Relaxed surfaces of In2Nb3Sb3Ir4 (P-43m)

Miller indices refer to the conventional cell with roughly a = 6.2 Å. A slab's termination, or an adsorbate's site, needn't be the most stable one. Unless it was free, the lattice is the bulk crystal's, which may come from another functional.

A (111) slab (6 In, 12 Ir, 9 Nb and 9 Sb atoms), relaxed in r2SCAN+rVV10 with the first 12 atoms held:
36
Lattice="8.7919 0 0 4.3959 7.614 0 0 0 23.7532" pbc="T T F"
In 0 0 10.979
Sb 4.396 0 10.979
Sb 2.198 3.807 10.979
Sb 6.594 3.807 10.979
Ir 2.16 1.247 11.861
Ir 6.632 1.247 11.861
Ir 4.396 5.12 11.861
Ir 8.792 5.076 11.923
In 4.396 2.538 12.774
Nb 8.792 2.538 12.774
Nb 6.594 6.345 12.774
Nb 10.99 6.345 12.774
In 4.396 2.538 7.449
Sb 8.792 2.53 7.486
Sb 6.587 6.349 7.486
Sb 10.997 6.349 7.486
Ir 0 0 8.315
Ir 4.396 0.062 8.365
Ir 2.251 3.776 8.365
Ir 6.54 3.776 8.365
In 8.792 5.076 9.141
Nb 2.193 1.266 9.156
Nb 6.598 1.266 9.156
Nb 4.396 5.081 9.156
Sb 2.168 1.251 14.592
Sb 6.624 1.251 14.592
Sb 4.396 5.111 14.592
In 8.792 5.076 14.559
Ir 8.792 2.6 15.449
Ir 6.647 6.314 15.449
Ir 10.937 6.314 15.449
Ir 4.396 2.538 15.572
Nb 6.605 3.813 16.194
Nb 10.979 3.813 16.194
Nb 8.792 7.601 16.194
In 0 0 16.545

A (110) slab (6 In, 12 Ir, 9 Nb and 9 Sb atoms), relaxed in r2SCAN+rVV10:
36
Lattice="6.2168 0 0 0 8.7919 0 0 0 27.9678" pbc="T T F"
Sb 5.989 1.764 7.338
Ir 1.157 8.293 7.716
In 0.036 4.389 8.846
In 3.205 0.213 9.271
Nb 1.686 6.568 9.354
Sb 3.21 4.316 9.517
Nb 6.18 0.079 9.733
Ir 4.799 2.26 9.719
Ir 4.745 6.698 9.738
Ir 1.762 0.021 11.686
Nb 3.248 2.244 11.792
Sb 0.183 2.322 11.776
Ir 1.758 4.455 11.813
Sb 0.178 6.586 11.838
Nb 3.299 6.655 11.784
In 0.208 0.089 13.984
Sb 3.289 0.071 13.984
Ir 4.826 2.29 13.984
Nb 0.17 4.424 13.984
In 3.278 4.451 13.984
Ir 4.821 6.631 13.984
Sb 0.178 6.586 16.13
Nb 3.248 2.244 16.175
Sb 0.183 2.322 16.192
Ir 1.758 4.455 16.155
Nb 3.299 6.655 16.184
Ir 1.762 0.021 16.281
Nb 6.18 0.079 18.235
Ir 4.799 2.26 18.249
Ir 4.745 6.698 18.229
Sb 3.21 4.316 18.451
Nb 1.686 6.568 18.614
In 3.205 0.213 18.697
In 0.036 4.389 19.122
Ir 1.157 8.293 20.252
Sb 5.989 1.764 20.63

A (221) slab (10 In, 20 Ir, 15 Nb and 15 Sb atoms), relaxed in r2SCAN+rVV10 with the first 20 atoms held:
60
Lattice="8.7919 0 0 4.3959 13.1878 0 0 0 25.1413" pbc="T T F"
Ir 8.792 5.166 10.99
Ir 4.396 5.141 11.061
Sb 0 0 11.535
In 4.396 0 11.535
Nb 2.198 6.594 11.535
Nb 6.594 6.594 11.535
Ir 2.236 1.44 12.044
Ir 6.556 1.44 12.044
Nb 4.396 2.931 12.571
In 8.792 2.931 12.571
Sb 6.594 9.525 12.571
Sb 10.99 9.525 12.571
Ir 4.396 11.002 13.133
Ir 8.792 11.028 13.062
In 4.396 5.861 13.607
Sb 8.792 5.861 13.607
Nb 6.594 12.455 13.607
Nb 10.99 12.455 13.607
Ir 6.556 7.301 14.116
Ir 11.028 7.301 14.116
In 8.792 1.545 7.439
Sb 4.396 1.492 7.5
Ir 2.17 2.92 8.111
Ir 6.622 2.92 8.111
In 4.396 4.56 8.177
Nb 8.792 4.379 8.549
Sb 6.598 11.021 8.53
Sb 10.985 11.021 8.53
Ir 8.792 12.453 8.975
Ir 4.396 12.557 9.002
In 8.792 7.288 9.226
Nb 2.208 0.753 9.436
Nb 6.584 0.753 9.436
Sb 4.396 7.348 9.477
Ir 6.665 8.758 10.074
Ir 10.919 8.758 10.074
In 4.396 10.236 10.452
Nb 8.792 10.209 10.469
Sb 2.241 3.7 10.567
Sb 6.55 3.7 10.567
Nb 4.396 8.744 14.644
In 8.792 8.749 14.574
Sb 2.227 2.229 14.683
Sb 6.565 2.229 14.683
Ir 4.396 3.746 15.169
Ir 8.792 3.723 15.301
Nb 2.208 5.162 15.628
Nb 6.584 5.162 15.628
Sb 8.792 11.834 15.649
In 4.396 11.722 15.657
Ir 6.528 13.163 16.181
Ir 11.055 13.163 16.181
Nb 8.792 1.423 16.57
In 4.396 1.529 16.896
Sb 6.597 7.847 16.906
Sb 10.987 7.847 16.906
Ir 8.792 9.627 17.047
Ir 4.396 9.492 17.055
Nb 6.574 10.883 17.464
Nb 11.009 10.883 17.464

A (211) slab (10 In, 20 Ir, 15 Nb and 15 Sb atoms), relaxed in r2SCAN+rVV10 with the first 18 atoms held:
60
Lattice="8.7919 0 0 0 10.7678 0 0 0 27.47" pbc="T T F"
Ir 2.16 9.855 12.444
Ir 6.632 9.855 12.444
Sb 2.198 1.795 12.466
Sb 6.594 1.795 12.466
Nb 2.198 7.179 12.466
Nb 6.594 7.179 12.466
Nb 0 0 13.735
In 4.396 0 13.735
Ir 4.396 2.738 13.735
Sb 0 5.384 13.735
In 4.396 5.384 13.735
Ir 0 2.676 13.779
Nb 2.198 3.589 15.004
Nb 6.594 3.589 15.004
Ir 2.236 6.266 14.982
Ir 6.556 6.266 14.982
Sb 2.198 8.973 15.004
Sb 6.594 8.973 15.004
Sb 6.528 8.691 7.749
In 2.38 8.386 8.046
Sb 0.011 1.698 8.709
In 4.4 1.704 8.75
Nb 8.633 7.174 8.814
Ir 0.044 9.749 8.768
Ir 4.463 9.831 8.815
Sb 2.213 5.42 9.823
Sb 6.504 5.389 9.82
Nb 2.211 0.006 9.923
Nb 6.668 10.757 9.936
Ir 6.552 2.625 9.992
Ir 2.262 2.666 10.002
In 8.784 3.64 11.137
Nb 4.397 3.62 11.169
Ir 4.368 6.261 11.22
Ir 8.769 6.355 11.219
Sb 4.396 8.912 11.206
In 0.014 8.98 11.266
In 0.048 1.762 16.265
Sb 4.39 1.84 16.311
In 0.001 7.12 16.269
Nb 4.388 7.204 16.272
Ir 0.003 9.882 16.255
Ir 4.379 9.858 16.343
Ir 6.668 2.717 17.448
Nb 6.586 0.061 17.524
Sb 2.238 5.323 17.549
Sb 6.534 5.357 17.547
Nb 2.221 0.006 17.567
Ir 2.168 2.639 17.603
Nb 8.78 3.55 18.715
Sb 8.703 8.914 18.732
Ir 4.406 6.386 18.814
Ir 8.775 6.2 18.907
In 4.435 9.11 18.954
In 4.323 3.516 19.189
Nb 2.213 7.221 19.824
Ir 6.732 9.986 19.844
Nb 6.583 7.181 19.898
Ir 2.027 9.701 19.873
Sb 6.811 1.905 20.095

A (100) slab (8 In, 16 Ir, 12 Nb and 12 Sb atoms), relaxed in r2SCAN+rVV10:
48
Lattice="6.2168 0 0 0 12.4336 0 0 0 27.2136" pbc="T T F"
Sb 0.083 9.201 7.424
Sb 3.281 12.306 7.448
Nb 3.021 9.375 7.594
In 1.204 1.899 7.883
Ir 4.506 7.803 8.982
Ir 1.593 10.781 9.048
Ir 4.904 1.33 9.093
Ir 1.368 4.48 9.066
In 3.21 3.004 10.298
Sb 6.092 6.183 10.36
Nb 0.072 3.033 10.549
Nb 2.998 6.1 10.454
Nb 6.154 9.223 10.481
Nb 3.196 12.368 10.518
In 3.06 9.252 10.615
Sb 0.107 12.282 10.601
Ir 1.682 1.514 12.027
Ir 4.578 4.557 11.985
Ir 1.507 7.684 12
Ir 4.655 10.761 12.066
Sb 0.001 3.017 13.582
Nb 3.142 3.023 13.563
Sb 3.05 6.135 13.56
In 6.146 6.129 13.55
Sb 6.216 9.234 13.632
Nb 3.075 9.24 13.651
In 0.071 12.345 13.663
Sb 3.166 12.351 13.653
Ir 1.562 4.545 15.148
Ir 4.71 1.467 15.213
Ir 4.534 7.731 15.186
Ir 1.638 10.774 15.228
In 3.157 3.036 16.599
Sb 6.11 6.065 16.612
Nb 0.063 3.006 16.733
Nb 3.021 6.151 16.695
Nb 6.145 9.25 16.664
Nb 3.219 12.317 16.759
In 3.007 9.221 16.915
Sb 0.125 12.4 16.854
Ir 1.313 7.547 18.121
Ir 4.849 10.696 18.148
Ir 1.71 1.586 18.231
Ir 4.624 4.564 18.165
In 5.013 8.116 19.331
Nb 3.196 3.158 19.62
Sb 6.134 2.984 19.79
Sb 2.936 6.089 19.766

A (310) slab (24 In, 48 Ir, 36 Nb and 36 Sb atoms), relaxed in r2SCAN+rVV10:
144
Lattice="12.4336 0 0 0 19.6592 0 0 0 26.6432" pbc="T T F"
In 1.206 4.126 7.303
In 2.325 12.918 7.335
Sb 3.26 1.995 7.471
Ir 1.195 7.087 7.737
Ir 1.612 17.285 7.653
Nb 12.349 11.57 7.82
Sb 11.597 8.784 7.889
Sb 5.973 8.881 8.298
Sb 6.213 18.834 8.275
Sb 12.137 19.027 8.254
Nb 3.114 18.883 8.454
Ir 4.729 3.923 8.612
Ir 11.158 3.949 8.597
Nb 2.936 8.787 8.639
Ir 4.514 13.801 8.609
Nb 9.246 18.606 8.604
Nb 8.913 8.517 8.694
Ir 10.971 13.515 8.718
In 9.21 5.704 9.085
In 0.002 15.729 9.166
Sb 9.315 15.68 9.164
In 3.098 5.881 9.257
Ir 1.72 10.923 9.339
Sb 3.074 15.852 9.275
In 6.32 15.859 9.298
Ir 1.528 1.065 9.423
Ir 7.895 0.944 9.497
Nb 12.372 5.922 9.498
Nb 6.274 6.005 9.451
Ir 7.884 10.688 9.516
Sb 6.329 12.774 10.241
Sb 6.355 2.914 10.288
Nb 9.394 2.942 10.379
Nb 3.175 3.009 10.361
Ir 10.671 7.75 10.384
Ir 4.556 7.803 10.42
Nb 9.357 12.718 10.419
Nb 3.232 12.832 10.419
Ir 4.651 17.742 10.374
Ir 10.85 17.704 10.39
Sb 0.075 2.917 10.509
Sb 0.129 12.763 10.557
In 0.023 9.729 11.126
In 3.103 0.04 11.335
Nb 6.234 0.017 11.303
Ir 7.834 4.94 11.305
Ir 1.607 4.956 11.34
Nb 12.423 19.638 11.32
In 6.2 9.784 11.377
Sb 3.152 9.91 11.423
Ir 7.852 14.746 11.359
Ir 1.664 14.758 11.364
In 9.355 19.636 11.439
Sb 9.376 9.82 11.456
Ir 4.685 1.94 12.268
Nb 3.092 6.888 12.329
Sb 0.054 16.688 12.27
Nb 3.153 16.724 12.277
Sb 6.259 16.735 12.322
Nb 9.37 16.661 12.312
Ir 10.871 1.923 12.352
Nb 9.319 6.831 12.366
Sb 6.236 6.88 12.352
Sb 12.419 6.912 12.366
Ir 10.916 11.776 12.393
Ir 4.764 11.868 12.363
Sb 3.149 3.934 13.32
In 6.251 3.91 13.26
Sb 9.366 3.93 13.323
Ir 1.586 8.858 13.312
In 9.389 13.741 13.301
In 3.172 13.782 13.342
Nb 6.301 13.774 13.264
Ir 1.589 18.705 13.262
Ir 7.803 18.665 13.331
In 0.035 3.953 13.383
Ir 7.806 8.818 13.381
Nb 0.084 13.749 13.379
Sb 0.02 0.984 14.291
Nb 3.102 1.033 14.277
Sb 6.202 0.952 14.278
Nb 9.308 0.976 14.314
Ir 4.655 5.941 14.291
Sb 0.042 10.787 14.321
Nb 3.153 10.862 14.332
Ir 4.699 15.747 14.25
Ir 10.981 15.655 14.28
Ir 10.902 5.923 14.375
Sb 6.27 10.835 14.373
Nb 9.37 10.799 14.366
In 3.138 7.887 15.205
Sb 9.369 17.613 15.221
Sb 3.159 17.703 15.187
Ir 1.618 2.924 15.338
Ir 7.824 2.908 15.304
Nb 0.017 7.847 15.34
In 9.319 7.824 15.308
Nb 6.206 7.885 15.323
Ir 1.635 12.777 15.284
Ir 7.88 12.765 15.28
In 12.417 17.739 15.267
In 6.24 17.793 15.517
Sb 6.292 4.947 16.134
Sb 6.346 14.76 16.086
Ir 10.772 0.06 16.224
Nb 9.449 14.691 16.225
Nb 3.14 14.805 16.225
Ir 4.454 0.114 16.26
Nb 3.178 4.922 16.264
Nb 9.392 4.854 16.283
Ir 4.633 9.819 16.253
Ir 10.868 9.781 16.27
Sb 0.138 4.95 16.356
Sb 0.113 14.749 16.402
Nb 6.156 1.942 17.146
Ir 1.678 6.919 17.146
Ir 1.667 16.835 17.127
Nb 0.057 1.859 17.192
Ir 7.745 6.798 17.221
In 0.103 11.664 17.345
Ir 7.937 16.6 17.304
In 9.315 1.982 17.386
Sb 9.291 11.671 17.368
Sb 3.098 11.843 17.479
In 6.219 11.794 17.477
In 2.993 2.16 17.559
Ir 4.754 14.007 17.925
Nb 2.696 19.006 17.949
Ir 4.941 3.915 18.046
Ir 10.946 3.941 18.032
Nb 3.029 8.917 18.039
Ir 10.731 13.722 18.035
Nb 9.153 18.736 18.004
Nb 9.331 8.64 18.189
Sb 12.19 18.642 18.345
Sb 5.92 8.495 18.389
Sb 12.429 8.689 18.368
Nb 6.133 15.953 18.823
Sb 5.38 18.739 18.755
Ir 7.411 0.777 18.906
Ir 7.829 10.238 18.99
Sb 9.477 5.869 19.172
In 7.423 3.738 19.34
In 8.542 14.605 19.308
